Relaxed point defects in SbOF (Pnma)

Each is one defect in a periodic cell, named by the atoms that it adds and removes. Nearby atoms may have rearranged, and its site needn't be the most stable one. Unless it was free, the lattice is the bulk crystal's, which may come from another functional.

O in place of one F atom (F15O17Sb16, charge -1), loosely relaxed in r2SCAN+rVV10:
48
Lattice="0 8.1485 5.3604 0 8.1485 -5.3604 -8.8601 0 5.3604" pbc="T T T"
F -2.122 9.169 -2.842
Sb -5.089 7.181 -1.462
Sb -0.557 3.003 -1.19
Sb -0.655 7.123 -1.224
Sb -0.654 11.21 -1.221
O -0.51 5.092 -0.517
O -0.542 9.167 -0.528
O -0.511 13.241 -0.514
F -2.386 7.098 -0.291
F -2.387 11.24 -0.291
F -2.236 2.922 -0.155
O -6.115 9.166 0.341
O -8.225 7.076 0.425
Sb -7.875 9.167 1.114
Sb -3.924 9.165 1.414
Sb -3.86 5.063 1.507
Sb -3.858 13.271 1.504
O -4.046 7.114 2.118
O -4.045 11.218 2.116
O -3.97 3.042 2.207
O -3.967 15.292 2.207
F -2.13 5.116 2.45
F -2.129 13.22 2.448
F -2.181 9.166 2.521
F -6.825 3.022 2.96
F -6.845 7.091 3.006
F -6.845 11.241 3.009
O -4.997 9.167 3.135
O -4.96 1.018 3.16
O -4.973 5.086 3.172
O -4.972 13.248 3.17
Sb -5.061 7.133 3.836
Sb -5.059 11.201 3.836
Sb -5.09 3.002 3.901
Sb -0.558 7.181 4.174
O -0.2 9.166 4.776
F -2.236 7.266 5.209
F -6.477 5.194 5.638
F -6.538 9.164 5.619
F -6.477 13.136 5.64
O -8.225 3.109 5.784
O -8.398 7.141 5.813
O -8.399 11.191 5.816
Sb -8.251 5.095 6.503
Sb -8.302 9.165 6.509
Sb -8.251 13.238 6.506
Sb -3.799 9.167 6.872
F -6.822 7.158 8.312

O in place of one Sb atom (F16O17Sb15, charge +1), loosely relaxed in r2SCAN+rVV10:
48
Lattice="0 8.1485 5.3604 0 8.1485 -5.3604 -8.8601 0 5.3604" pbc="T T T"
F -2.208 9.112 -2.731
Sb -0.725 3.2 -1.348
Sb -0.725 7.243 -1.265
Sb -0.72 11.204 -1.255
O -0.477 9.166 -0.584
O -0.546 5.046 -0.483
O -0.636 13.198 -0.47
F -2.42 2.953 -0.348
F -2.445 7.188 -0.297
F -2.426 11.103 -0.247
F -4.713 9.133 0.348
O -8.15 6.989 0.4
Sb -3.804 5.023 1.482
Sb -3.813 13.263 1.507
O -3.965 3.055 2.136
Sb -3.932 9.146 2.056
F -2.031 9.163 2.114
O -4.016 15.231 2.133
O -3.999 7.225 2.306
O -4.035 11.063 2.301
F -2.097 5.134 2.421
F -2.162 13.214 2.547
F -6.836 3.057 2.802
O -5.028 0.997 3.045
F -6.905 11.27 2.977
O -4.932 5.097 3.136
F -6.899 7.008 3.107
O -4.965 13.19 3.142
O -5.14 9.127 3.521
Sb -5.136 2.987 3.783
Sb -5.187 15.295 3.781
Sb -5.194 6.957 4.017
Sb -5.264 11.326 4.005
Sb -0.541 7.091 4.291
O -0.059 9.258 4.585
F -2.213 7.31 5.358
F -6.552 5.165 5.552
F -6.439 13.085 5.561
O -8.135 1.544 5.708
O -8.448 2.968 5.676
F -6.493 9.095 5.688
O -8.345 11.187 5.71
O -8.485 7.143 5.819
Sb -8.285 5.266 6.52
Sb -8.271 9.25 6.499
Sb -8.219 13.256 6.481
Sb -3.767 9.126 6.815
F -6.847 7.042 8.078

O in place of one Sb atom (F16O17Sb15, charge +3, atomic moments summing to 1.6 μB), loosely relaxed in r2SCAN+rVV10:
48
Lattice="0 8.1485 5.3604 0 8.1485 -5.3604 -8.8601 0 5.3604" pbc="T T T"
F -2.252 9.14 -2.577
Sb -0.815 3.363 -1.405
Sb -0.653 7.28 -1.281
Sb -0.73 11.094 -1.328
O -0.455 13.18 -0.701
O -0.216 5.07 -0.637
O -0.466 9.191 -0.49
F -2.437 3.428 -0.332
F -2.354 11.228 -0.255
F -2.281 7.025 -0.224
O -0.975 1.107 -0.09
F -4.221 9.135 0.164
O -8.456 6.972 0.626
Sb -3.743 5.056 1.494
Sb -3.758 13.246 1.518
Sb -3.87 9.135 2.009
O -3.923 3.052 2.142
O -3.927 15.232 2.15
O -3.964 7.222 2.301
F -1.983 9.139 2.286
O -3.947 11.052 2.309
F -2.003 5.156 2.392
F -2.016 13.143 2.542
F -6.848 3.268 2.707
O -5.127 0.995 2.94
F -6.921 11.358 2.934
F -6.908 6.802 2.954
O -4.817 5.089 3.2
O -4.891 13.187 3.161
O -5.267 9.137 3.313
Sb -5.157 3.023 3.739
Sb -5.154 15.287 3.741
Sb -5.241 6.972 3.949
Sb -5.258 11.275 3.938
Sb -0.689 7.014 4.33
F -2.448 6.919 5.173
F -6.43 13.223 5.548
O -8.467 2.802 5.639
F -6.487 9.185 5.619
F -6.415 5.12 5.658
O -8.369 11.22 5.747
O -8.364 7.179 5.802
O -8.785 1.504 6.004
Sb -8.197 13.171 6.321
Sb -8.162 5.332 6.531
Sb -8.19 9.206 6.555
Sb -3.738 9.151 6.845
F -6.852 6.937 8.057

O in place of one Sb atom (F16O17Sb15, charge -1), loosely relaxed in r2SCAN+rVV10:
48
Lattice="0 8.1485 5.3604 0 8.1485 -5.3604 -8.8601 0 5.3604" pbc="T T T"
F -2.15 9.08 -2.666
Sb -5.084 7.119 -1.498
Sb -0.776 3.052 -1.384
Sb -0.608 7.159 -1.273
Sb -0.606 11.195 -1.265
O -0.378 5.005 -0.617
O -0.417 13.218 -0.596
O -0.485 9.121 -0.54
F -2.447 3.258 -0.369
F -2.339 6.999 -0.35
F -2.314 11.246 -0.272
O -0.686 1.207 -0.216
F -5.524 9.127 0.531
O -8.394 7.076 0.617
Sb -3.853 5.074 1.5
Sb -3.746 9.154 1.536
Sb -3.885 13.22 1.485
O -4.072 11.202 2.14
O -3.881 3.027 2.227
O -3.984 7.084 2.183
O -3.967 15.25 2.178
F -2.056 5.126 2.333
F -2.144 13.172 2.434
F -6.763 2.999 2.78
F -2.069 9.332 3.014
F -6.885 11.168 2.973
O -4.986 0.988 3.111
F -6.842 7.088 3.099
O -5.003 13.233 3.148
O -4.952 5.051 3.177
O -4.876 9.137 3.226
Sb -5.097 3.003 3.841
Sb -5.13 11.166 3.843
Sb -5.048 7.123 3.879
Sb -0.559 7.191 4.345
F -2.331 7.088 5.209
O -8.221 2.928 5.535
F -6.511 9.071 5.582
F -6.472 13.247 5.626
F -6.505 5.118 5.666
O -8.335 11.156 5.755
O -8.455 7.083 5.858
O -8.448 1.586 6.012
Sb -8.29 5.14 6.485
Sb -8.246 9.202 6.495
Sb -8.235 13.288 6.51
Sb -3.732 9.134 6.903
F -6.841 7.103 8.303

O in place of one Sb atom (F16O17Sb15, charge -3), loosely relaxed in r2SCAN+rVV10:
48
Lattice="0 8.1485 5.3604 0 8.1485 -5.3604 -8.8601 0 5.3604" pbc="T T T"
F -2.618 9.165 -2.122
Sb -4.985 7.265 -1.574
Sb -0.563 7.16 -1.246
Sb -0.563 11.174 -1.247
Sb -0.57 2.976 -1.041
O -0.314 5.112 -0.655
O -0.317 13.223 -0.655
O -0.527 9.167 -0.458
F -2.386 3.381 -0.338
F -2.245 6.965 -0.23
F -2.245 11.368 -0.232
F -5.643 9.16 0.515
O -8.391 7.102 0.58
O -1.421 1.016 1.178
Sb -3.73 9.165 1.404
Sb -3.807 5.092 1.467
Sb -3.807 13.239 1.467
O -3.85 3.051 2.13
O -3.939 7.119 2.125
O -3.938 11.213 2.124
O -3.852 15.281 2.13
F -2.014 5.125 2.303
F -2.014 13.208 2.305
F -1.94 9.166 2.526
O -5.155 1.018 2.94
F -6.762 3.16 2.961
F -6.756 7.09 2.985
F -6.757 11.244 2.99
O -4.831 5.076 3.182
O -4.785 9.166 3.152
O -4.832 13.255 3.181
Sb -4.983 2.921 3.787
Sb -4.987 7.143 3.833
Sb -4.986 11.192 3.832
Sb -0.571 7.21 4.316
F -2.388 6.81 5.023
O -1.177 9.167 5.118
F -6.504 9.163 5.383
F -6.41 5.039 5.664
F -6.409 13.286 5.664
O -8.277 7.155 5.762
O -8.278 11.179 5.762
O -8.395 3.085 5.946
Sb -8.213 5.021 6.485
Sb -8.149 9.167 6.474
Sb -8.214 13.315 6.483
Sb -3.504 9.165 6.795
F -6.762 7.021 8.318

O in place of one Sb atom (F16O17Sb15, charge +2, atomic moments summing to 0.9 μB), loosely relaxed in r2SCAN+rVV10:
48
Lattice="0 8.1485 5.3604 0 8.1485 -5.3604 -8.8601 0 5.3604" pbc="T T T"
F -2.25 9.097 -2.636
Sb -0.815 3.37 -1.44
Sb -0.668 7.307 -1.291
Sb -0.666 11.166 -1.291
O -0.263 5.069 -0.627
O -0.432 13.19 -0.636
O -0.507 9.184 -0.511
F -2.451 3.405 -0.365
F -2.32 7.04 -0.265
F -2.306 11.245 -0.199
F -4.291 9.117 0.215
O -8.306 7.059 0.455
Sb -3.776 5.032 1.471
Sb -3.786 13.238 1.509
Sb -3.869 9.132 2.045
O -3.951 3.038 2.111
O -3.984 15.213 2.137
O -3.946 7.216 2.317
F -1.981 9.164 2.267
O -3.982 11.049 2.32
F -2.04 5.117 2.375
F -2.112 13.165 2.596
F -6.844 3.115 2.823
F -6.896 11.282 2.874
O -5.084 0.982 2.982
F -6.875 6.932 3.012
O -4.944 13.18 3.146
O -4.874 5.079 3.16
O -5.195 9.119 3.413
Sb -5.114 2.992 3.761
Sb -5.179 15.268 3.762
Sb -5.195 6.956 3.983
Sb -5.29 11.294 3.961
Sb -0.642 7.008 4.298
O -0.983 9.275 5.185
F -2.376 6.918 5.257
O -8.462 2.804 5.592
F -6.449 5.121 5.635
F -6.411 13.222 5.559
F -6.459 9.117 5.651
O -8.266 11.197 5.67
O -8.394 7.181 5.792
O -8.792 1.495 5.933
Sb -8.175 13.282 6.448
Sb -8.2 5.347 6.514
Sb -8.205 9.294 6.514
Sb -3.758 9.114 6.83
F -6.864 6.961 8.073

O in place of one Sb atom (F16O17Sb15, charge -2, atomic moments summing to 0.8 μB), loosely relaxed in r2SCAN+rVV10:
48
Lattice="0 8.1485 5.3604 0 8.1485 -5.3604 -8.8601 0 5.3604" pbc="T T T"
F -2.489 9.167 -2.192
Sb -5.03 7.168 -1.508
Sb -0.57 3.119 -1.152
Sb -0.556 7.195 -1.229
Sb -0.555 11.137 -1.231
O -0.326 5.15 -0.665
O -0.328 13.183 -0.666
F -2.389 3.364 -0.392
O -0.53 9.166 -0.411
F -2.254 6.977 -0.242
F -2.255 11.355 -0.247
O -8.409 7.092 0.492
F -5.6 9.161 0.573
O -1.431 1.015 0.955
Sb -3.697 9.165 1.414
Sb -3.807 5.105 1.483
Sb -3.806 13.228 1.48
Sb -3.664 1.018 1.594
O -3.937 7.106 2.141
O -3.937 11.226 2.138
O -3.901 3.04 2.181
O -3.899 15.293 2.18
F -2.021 5.096 2.328
F -2.021 13.235 2.326
F -1.9 9.169 2.543
O -5.13 1.018 3.026
F -6.786 3.162 2.976
F -6.744 7.127 2.971
F -6.744 11.21 2.978
O -4.852 5.077 3.195
O -4.722 9.167 3.192
O -4.85 13.256 3.193
Sb -4.991 7.159 3.85
Sb -4.988 11.176 3.849
Sb -5.031 3.015 3.855
Sb -0.572 7.065 4.206
F -2.391 6.827 4.968
O -1.09 9.166 5.029
F -6.459 9.165 5.47
F -6.407 5.027 5.637
F -6.408 13.297 5.635
O -8.269 7.154 5.782
O -8.272 11.18 5.783
O -8.413 3.093 5.859
Sb -8.202 5.006 6.471
Sb -8.146 9.167 6.516
Sb -8.203 13.329 6.468
F -6.784 7.018 8.332

Sb in place of one F atom (F15O16Sb17, charge +2), loosely relaxed in r2SCAN+rVV10:
48
Lattice="0 8.1485 5.3604 0 8.1485 -5.3604 -8.8601 0 5.3604" pbc="T T T"
F -2.1 9.168 -2.889
Sb -0.568 7.052 -1.487
Sb -0.57 11.275 -1.486
Sb -4.665 6.91 -1.228
Sb -0.835 3.057 -1.122
O -0.233 9.165 -1.077
O -0.589 5.086 -0.577
O -0.591 13.245 -0.578
F -2.291 7.254 -0.462
F -2.292 11.077 -0.458
F -2.545 3.146 -0.159
O -8.457 7.09 0.466
Sb -8.094 9.164 1.048
Sb -3.778 5.131 1.591
Sb -3.86 9.168 1.596
Sb -3.781 13.207 1.591
O -3.837 3.059 2.34
O -3.994 7.152 2.274
O -3.996 11.185 2.273
O -3.84 15.278 2.339
F -2.004 5.194 2.394
F -2.008 13.149 2.398
F -2.257 9.172 2.708
F -6.792 6.931 2.861
F -6.794 11.403 2.862
O -5.153 9.168 3.141
F -6.581 3.136 3.315
F -6.583 15.206 3.319
O -5 1.021 3.352
O -4.721 5.127 3.371
O -4.725 13.21 3.37
Sb -7.024 1.023 3.652
Sb -5.167 7.189 3.934
Sb -5.167 11.147 3.934
Sb -4.664 3.278 4.133
Sb -0.835 7.126 4.235
O -0.737 9.165 5.043
F -2.544 7.043 5.202
F -6.476 5.021 5.533
O -8.299 7.132 5.541
O -8.302 11.199 5.542
F -6.478 13.301 5.534
O -8.459 3.093 5.83
F -6.53 9.163 5.861
Sb -8.497 9.164 6.189
Sb -8.25 5.145 6.403
Sb -8.253 13.185 6.402
Sb -3.829 9.169 6.956

Sb in place of one F atom (F15O16Sb17, charge +4), loosely relaxed in r2SCAN+rVV10:
48
Lattice="0 8.1485 5.3604 0 8.1485 -5.3604 -8.8601 0 5.3604" pbc="T T T"
F -1.959 9.168 -3.056
Sb -4.777 6.88 -1.339
Sb -0.644 7.012 -1.214
Sb -0.643 11.321 -1.212
Sb -0.853 3.084 -1.12
O -0.662 9.166 -0.602
O -0.492 5.06 -0.46
O -0.49 13.274 -0.459
F -2.436 7.003 -0.365
F -2.435 11.336 -0.363
F -2.54 3.255 -0.169
O -8.496 7.228 0.516
Sb -8.762 9.168 1.363
Sb -3.677 9.168 1.513
Sb -3.654 5.158 1.555
Sb -3.655 13.176 1.554
F -1.784 9.169 2.167
O -3.79 2.989 2.335
O -3.755 7.151 2.284
O -3.755 11.183 2.284
O -3.79 15.344 2.336
F -1.932 5.081 2.501
F -1.933 13.256 2.499
F -6.679 7.099 2.752
F -6.68 11.238 2.759
F -6.703 3.071 3.068
O -5.151 1.019 3.195
O -4.774 5.122 3.233
O -4.843 9.168 3.151
O -4.772 13.212 3.234
Sb -5.062 7.203 3.867
Sb -5.061 11.131 3.869
Sb -4.779 3.304 4.02
Sb -0.853 7.101 4.241
O -1.006 9.167 5.065
F -2.54 6.934 5.194
F -6.516 4.984 5.462
F -6.548 9.164 5.464
F -6.514 13.343 5.467
O -8.496 2.958 5.876
O -8.44 7.172 5.861
O -8.439 11.16 5.862
Sb -8.321 9.166 6.275
Sb -8.155 4.982 6.532
Sb -8.154 13.354 6.534
Sb -3.842 9.166 6.89
F -6.702 7.114 8.432
Sb -7.095 9.167 8.875

Sb in place of one F atom (F15O16Sb17, charge -2), relaxed in r2SCAN+rVV10:
48
Lattice="0 8.1485 5.3604 0 8.1485 -5.3604 -8.8601 0 5.3604" pbc="T T T"
O -0.058 7.075 -4.356
F -2.157 9.168 -2.638
Sb -4.906 7.169 -1.645
Sb -0.571 7.107 -1.102
Sb -0.572 11.229 -1.102
Sb -0.623 2.909 -0.905
F -2.549 3.332 -0.457
O -0.329 5.061 -0.468
Sb -6.867 9.167 -0.499
O -0.332 13.275 -0.468
O -0.481 9.167 -0.401
F -2.23 7.056 -0.044
F -2.232 11.279 -0.045
O -1.175 1.02 0.112
O -0.057 3.112 1.005
Sb -3.776 5.111 1.388
Sb -3.825 9.167 1.414
Sb -3.773 13.223 1.389
Sb -8.532 9.167 1.607
O -3.725 3.087 2.028
O -3.723 15.247 2.029
O -3.98 7.165 2.092
O -3.98 11.169 2.091
F -2.004 5.228 2.255
F -2.003 13.102 2.258
F -6.446 3.19 2.469
F -2.126 9.167 2.488
O -4.81 1.019 2.915
F -6.821 7.054 2.933
F -6.821 11.278 2.935
O -4.802 5.119 3.119
O -4.97 9.167 3.095
O -4.8 13.215 3.12
Sb -4.909 3.018 3.715
Sb -5.027 7.123 3.793
Sb -5.026 11.212 3.793
Sb -0.625 7.281 4.455
F -2.551 6.863 4.907
F -6.464 9.168 5.543
F -6.552 4.792 5.724
F -6.553 13.543 5.718
O -8.246 7.14 5.86
O -8.248 11.195 5.86
Sb -8.142 9.166 6.574
Sb -8.256 5.121 6.676
Sb -3.573 9.168 6.703
Sb -8.256 13.213 6.674
F -6.444 6.995 7.831

Sb in place of one F atom (F15O16Sb17, charge -4), loosely relaxed in r2SCAN+rVV10:
48
Lattice="0 8.1485 5.3604 0 8.1485 -5.3604 -8.8601 0 5.3604" pbc="T T T"
O -0.042 7.145 -4.525
F -2.47 9.166 -2.181
Sb -4.887 7.207 -1.698
Sb -0.495 2.515 -1.135
Sb -0.616 7.12 -1.06
Sb -0.616 11.216 -1.061
O -0.518 5.185 -0.438
Sb -6.858 9.167 -0.359
O -0.519 13.152 -0.44
O -0.546 9.168 -0.302
F -2.324 7.124 -0.057
F -2.325 11.214 -0.06
O -0.037 3.043 0.838
O -1.513 1.024 0.86
Sb -3.875 9.165 1.303
Sb -3.742 5.103 1.37
Sb -3.745 13.229 1.372
Sb -8.618 9.167 1.772
O -3.631 3.091 2.047
O -4.024 7.152 1.992
O -4.026 11.179 1.992
O -3.631 15.24 2.049
F -1.977 5.274 2.207
F -2.116 9.167 2.196
F -1.978 13.057 2.206
F -6.372 3.253 2.397
O -4.958 1.018 2.872
F -6.731 7.07 2.891
F -6.734 11.257 2.891
O -4.686 5.112 3.131
O -4.839 9.166 3.089
O -4.689 13.221 3.132
Sb -4.887 2.976 3.661
Sb -4.924 7.132 3.789
Sb -4.927 11.198 3.79
Sb -0.491 7.666 4.22
F -2.617 7.166 4.56
F -2.62 11.171 4.559
F -6.481 9.168 5.406
F -6.612 4.783 5.571
F -6.615 13.555 5.568
O -8.221 7.171 5.858
O -8.224 11.167 5.859
Sb -8.082 9.169 6.538
Sb -8.328 5.016 6.569
Sb -8.33 13.323 6.569
Sb -3.452 9.166 6.72
F -6.373 6.931 7.76

Sb in place of one F atom (F15O16Sb17, charge +3, atomic moments summing to 0.6 μB), loosely relaxed in r2SCAN+rVV10:
48
Lattice="0 8.1485 5.3604 0 8.1485 -5.3604 -8.8601 0 5.3604" pbc="T T T"
F -1.949 9.167 -3.091
Sb -4.699 6.884 -1.279
Sb -0.605 7.057 -1.328
Sb -0.604 11.276 -1.327
Sb -0.847 3.097 -1.165
O -0.508 9.167 -0.752
O -0.537 5.089 -0.533
O -0.539 13.245 -0.532
F -2.365 7.117 -0.383
F -2.365 11.219 -0.382
F -2.546 3.202 -0.207
O -8.508 7.153 0.472
Sb -8.494 9.167 1.209
Sb -3.814 9.167 1.529
Sb -3.725 5.141 1.556
Sb -3.726 13.193 1.555
O -3.907 7.146 2.249
O -3.905 11.187 2.25
O -3.78 3.021 2.346
O -3.782 15.312 2.345
F -1.977 5.151 2.439
F -2.044 9.166 2.367
F -1.981 13.19 2.444
F -6.769 7.043 2.844
F -6.77 11.289 2.849
F -6.628 3.09 3.23
O -4.989 9.167 3.159
O -5.027 1.019 3.319
O -4.771 5.118 3.276
O -4.774 13.216 3.274
Sb -6.999 1.02 3.731
Sb -5.115 7.193 3.896
Sb -5.112 11.142 3.897
Sb -4.698 3.3 4.081
Sb -0.847 7.089 4.196
O -0.856 9.167 4.986
F -2.547 6.989 5.153
F -6.499 4.993 5.51
F -6.501 13.334 5.508
O -8.347 7.145 5.71
F -6.496 9.164 5.662
O -8.348 11.189 5.711
O -8.508 3.032 5.831
Sb -8.357 9.166 6.302
Sb -8.216 5.074 6.467
Sb -8.217 13.259 6.467
Sb -3.816 9.167 6.931
F -6.628 7.099 8.593

Sb in place of one F atom (F15O16Sb17, charge +1, atomic moments summing to 0.6 μB), loosely relaxed in r2SCAN+rVV10:
48
Lattice="0 8.1485 5.3604 0 8.1485 -5.3604 -8.8601 0 5.3604" pbc="T T T"
F -2.107 9.165 -2.87
Sb -4.918 6.9 -1.387
Sb -0.667 7.083 -1.33
Sb -0.667 11.253 -1.33
Sb -0.779 3.103 -1.067
O -0.376 9.168 -0.852
O -0.613 5.104 -0.47
O -0.613 13.232 -0.47
F -2.345 7.231 -0.264
F -2.346 11.106 -0.265
F -2.523 3.079 -0.145
O -8.545 7.09 0.622
Sb -8.179 9.168 1.275
Sb -3.841 9.165 1.465
Sb -3.721 5.124 1.563
Sb -3.722 13.208 1.564
O -3.948 7.171 2.199
O -3.947 11.16 2.2
O -3.797 3.07 2.338
O -3.801 15.261 2.337
F -1.94 5.21 2.353
F -1.941 13.131 2.354
F -2.176 9.166 2.495
F -6.481 3.428 2.753
F -6.746 6.909 2.835
F -6.748 11.418 2.839
O -5.142 9.166 3.026
O -5.033 1.018 3.305
O -4.58 5.184 3.382
O -4.584 13.147 3.381
Sb -7.144 1.019 3.941
Sb -5.099 7.212 3.869
Sb -5.098 11.119 3.87
Sb -4.914 3.283 3.974
Sb -0.781 7.085 4.294
O -0.595 9.169 5.01
F -2.523 7.113 5.218
F -6.564 5.005 5.446
F -6.565 13.329 5.443
O -8.332 7.142 5.653
O -8.332 11.194 5.654
F -6.514 9.166 5.758
O -8.543 3.098 5.982
Sb -8.399 9.167 6.321
Sb -8.236 5.157 6.502
Sb -8.236 13.18 6.502
Sb -3.856 9.165 6.982
F -6.486 6.755 8.112

Sb in place of one F atom (F15O16Sb17, charge -1, atomic moments summing to 0.5 μB), loosely relaxed in r2SCAN+rVV10:
48
Lattice="0 8.1485 5.3604 0 8.1485 -5.3604 -8.8601 0 5.3604" pbc="T T T"
F -2.211 9.166 -2.66
Sb -0.603 7.109 -1.099
Sb -0.603 11.225 -1.1
Sb -0.628 2.933 -0.925
F -2.517 3.28 -0.485
O -0.414 5.064 -0.441
O -0.54 9.167 -0.364
O -0.417 13.27 -0.441
F -2.32 7.035 -0.138
Sb -6.516 9.168 -0.081
F -2.32 11.3 -0.14
O -1.045 1.019 0.036
O -8.788 7.104 0.931
Sb -3.768 5.17 1.367
Sb -3.77 13.165 1.365
Sb -3.658 9.168 1.471
Sb -8.562 9.166 1.647
O -3.762 3.096 1.982
O -3.768 15.239 1.98
O -3.944 7.149 2.129
O -3.947 11.187 2.126
F -2.011 5.209 2.272
F -2.013 13.126 2.27
F -6.572 3.146 2.544
F -2.01 9.173 2.726
O -4.887 1.019 2.847
F -6.793 7.123 2.932
F -6.795 11.205 2.933
O -4.846 5.099 3.07
O -4.849 13.236 3.068
O -4.809 9.168 3.191
Sb -4.932 3.052 3.622
Sb -4.935 15.285 3.623
Sb -5.021 7.142 3.815
Sb -5.021 11.195 3.814
Sb -0.631 7.252 4.435
F -2.52 6.911 4.882
F -6.514 9.167 5.467
F -6.573 4.834 5.662
F -6.577 13.502 5.657
O -8.299 7.133 5.877
O -8.3 11.201 5.876
O -8.787 3.082 6.292
Sb -8.148 9.166 6.574
Sb -8.255 5.121 6.663
Sb -3.618 9.167 6.679
Sb -8.257 13.212 6.662
F -6.576 7.04 7.908

Sb in place of one O atom (F16O15Sb17, charge +1), loosely relaxed in r2SCAN+rVV10:
48
Lattice="0 8.1485 5.3604 0 8.1485 -5.3604 -8.8601 0 5.3604" pbc="T T T"
F -2.249 9.172 -2.714
Sb -0.659 3.115 -1.367
Sb -5.103 7.238 -1.426
Sb -0.652 7.201 -1.193
Sb -0.65 11.119 -1.196
O -0.427 5.145 -0.647
O -0.43 13.177 -0.649
F -2.417 3.245 -0.386
F -2.396 7.002 -0.309
O -0.686 9.163 -0.345
F -2.394 11.325 -0.312
F -6.861 9.157 -0.23
Sb -8.517 9.16 0.914
Sb -3.913 9.171 1.493
Sb -3.777 5.086 1.603
Sb -3.769 13.257 1.606
O -4.032 3.048 2.206
O -4.035 15.298 2.201
F -1.972 5.009 2.35
F -1.963 13.348 2.346
O -3.888 7.166 2.378
O -3.866 11.179 2.381
F -2.205 9.164 2.489
F -6.784 3.25 2.967
Sb -6.349 9.187 3.039
O -5.061 1.025 3.135
F -6.523 6.901 3.079
F -6.503 11.462 3.058
O -4.615 5.029 3.431
O -4.6 13.319 3.434
Sb -5.101 2.958 3.937
Sb -0.664 7.059 3.993
Sb -4.757 6.875 4.163
Sb -4.74 11.472 4.164
O -0.732 9.163 4.593
F -2.422 6.936 4.971
F -6.453 13.2 5.548
F -6.454 5.128 5.551
O -8.437 3.061 5.671
O -8.443 15.261 5.671
O -8.38 7.163 5.844
O -8.372 11.161 5.838
F -6.487 9.152 6.035
Sb -8.239 5.101 6.42
Sb -8.239 13.222 6.416
Sb -8.36 9.161 6.657
Sb -3.862 9.172 6.892
F -6.784 6.939 8.323

Sb in place of one O atom (F16O15Sb17, charge +3), loosely relaxed in r2SCAN+rVV10:
48
Lattice="0 8.1485 5.3604 0 8.1485 -5.3604 -8.8601 0 5.3604" pbc="T T T"
F -2.164 9.165 -2.671
Sb -5.185 7.283 -1.48
Sb -0.312 6.972 -1.294
Sb -0.594 11.345 -1.277
Sb -0.821 3.055 -1.088
O -0.455 13.28 -0.623
O -0.35 5.091 -0.542
F -2.19 7.007 -0.316
O -0.71 9.11 -0.323
F -2.293 11.37 -0.225
F -2.509 3.39 -0.101
O -8.549 7.153 0.501
Sb -2.65 8.926 0.459
Sb -8.309 9.179 1.115
Sb -3.714 1.137 1.527
Sb -3.709 5.136 1.622
Sb -3.727 13.389 1.659
O -3.431 7.626 1.868
F -1.568 9.446 2.032
O -4.005 15.294 2.229
O -3.881 3.144 2.278
Sb -5.151 8.61 2.343
F -1.916 5.147 2.373
F -1.989 13.375 2.574
F -6.651 3.363 2.758
O -4.333 10.312 2.975
O -5.027 1.08 3.068
F -6.902 11.421 3.135
O -4.554 5.281 3.436
O -4.74 13.156 3.372
F -6.979 6.415 3.49
Sb -5.11 3.036 3.899
Sb -0.836 7.22 4.222
Sb -5.289 11.457 4.273
Sb -5.278 6.825 4.512
F -7.038 1.07 4.94
F -6.697 9.181 4.942
O -0.956 9.195 5.12
F -2.567 6.92 5.172
F -6.519 13.464 5.584
O -8.283 11.222 5.709
F -6.442 4.781 5.787
O -8.177 7.128 5.8
O -8.568 3.058 5.941
Sb -8.064 9.214 6.436
Sb -8.28 13.253 6.472
Sb -8.227 5.071 6.594
F -6.8 6.998 8.228

Sb in place of one O atom (F16O15Sb17, charge +5), loosely relaxed in r2SCAN+rVV10:
48
Lattice="0 8.1485 5.3604 0 8.1485 -5.3604 -8.8601 0 5.3604" pbc="T T T"
F -1.884 9.171 -2.997
Sb -5.102 7.233 -1.5
Sb -0.722 3.092 -1.248
Sb -0.766 6.936 -1.171
Sb -0.768 11.403 -1.169
O -0.566 5.048 -0.451
F -2.554 3.249 -0.411
O -0.565 13.288 -0.448
F -2.454 7.249 -0.19
F -2.457 11.099 -0.188
F -6.705 9.164 -0.125
O -8.484 7.191 0.451
Sb -8.373 9.168 0.91
Sb -3.633 9.166 1.328
Sb -3.698 4.983 1.543
Sb -3.695 13.354 1.541
F -1.749 9.168 1.905
O -3.865 3.078 2.204
O -3.863 15.257 2.205
F -1.983 5.166 2.463
O -4.056 7.598 2.486
O -4.056 10.732 2.489
F -1.979 13.178 2.461
F -6.694 3.091 2.723
O -4.81 1.018 3.128
O -4.7 5.14 3.272
F -6.876 6.994 3.339
F -6.876 11.341 3.336
O -4.695 13.193 3.272
Sb -6.949 9.169 3.402
Sb -5.104 2.95 3.859
Sb -4.846 6.877 4.136
Sb -0.723 7.096 4.115
Sb -4.843 11.457 4.137
O -8.598 9.168 4.464
O -0.851 9.169 4.838
F -2.553 6.944 4.953
F -6.53 5.172 5.52
F -6.53 13.157 5.517
F -6.329 9.162 5.687
O -8.48 2.997 5.807
O -8.591 7.142 5.918
O -8.592 11.192 5.919
Sb -8.209 5.141 6.547
Sb -8.207 13.191 6.549
Sb -8.183 9.166 6.574
Sb -3.644 9.167 6.834
F -6.692 7.086 8.088

Sb in place of one O atom (F16O15Sb17, charge -1), loosely relaxed in r2SCAN+rVV10:
48
Lattice="0 8.1485 5.3604 0 8.1485 -5.3604 -8.8601 0 5.3604" pbc="T T T"
F -2.148 9.165 -2.874
Sb -5.03 7.232 -1.576
Sb -0.648 3.093 -1.291
Sb -0.55 7.147 -1.213
Sb -0.55 11.189 -1.215
O -0.456 5.128 -0.568
O -0.459 13.207 -0.568
O -0.486 9.167 -0.459
F -2.318 3.117 -0.257
F -2.303 7.084 -0.3
F -2.303 11.252 -0.302
F -6.77 9.164 -0.161
Sb -8.402 9.167 1.003
Sb -3.731 5.105 1.478
Sb -3.849 9.167 1.463
Sb -3.732 13.229 1.477
O -3.903 3.006 2.11
O -3.906 15.329 2.106
O -3.951 7.068 2.28
O -3.947 11.267 2.281
F -2.015 5.027 2.451
F -2.019 13.317 2.454
F -2.243 9.167 2.625
F -6.798 3.075 2.912
O -5 1.02 2.993
Sb -6.164 9.168 2.99
O -4.828 4.948 3.139
O -4.832 13.387 3.136
F -6.971 6.251 3.439
F -6.972 12.081 3.441
Sb -5.03 2.956 3.788
Sb -5.088 6.798 4.023
Sb -5.085 11.537 4.024
Sb -0.652 7.094 4.07
O -0.586 9.168 4.635
F -2.32 7.074 5.104
O -8.387 3.069 5.735
O -8.39 15.265 5.736
F -6.432 4.983 5.799
F -6.436 13.346 5.798
O -8.323 7.139 5.854
F -6.454 9.166 5.95
O -8.325 11.196 5.853
Sb -8.277 5.082 6.516
Sb -8.28 13.252 6.515
Sb -8.305 9.168 6.613
Sb -3.77 9.168 6.742
F -6.799 7.114 8.274
